Relaxed crystal structures

Zn2Ge2Sb3P (C2), relaxed in r2SCAN:
{"group": "C2", "cell": {"a": 13.121, "b": 5.974, "c": 5.924, "beta": 116.16}, "sites": [["Zn", "4c", 0.115, 0, 0.8414], ["Ge", "4c", 0.1198, 0.4575, 0.3876], ["Sb", "2a", 0, 0.7247, 0], ["Sb", "4c", 0.2507, 0.225, 0.2414], ["P", "2b", 0, 0.232, 0.5]]}

Zn2Sn2As3P (C2), relaxed in r2SCAN:
{"group": "C2", "cell": {"a": 13.016, "b": 5.812, "c": 5.805, "beta": 116.46}, "sites": [["Zn", "4c", 0.1206, 0, 0.8603], ["Sn", "4c", 0.1244, 0.4874, 0.3778], ["As", "2a", 0, 0.7652, 0], ["As", "4c", 0.25, 0.2415, 0.2237], ["P", "2b", 0, 0.2252, 0.5]]}
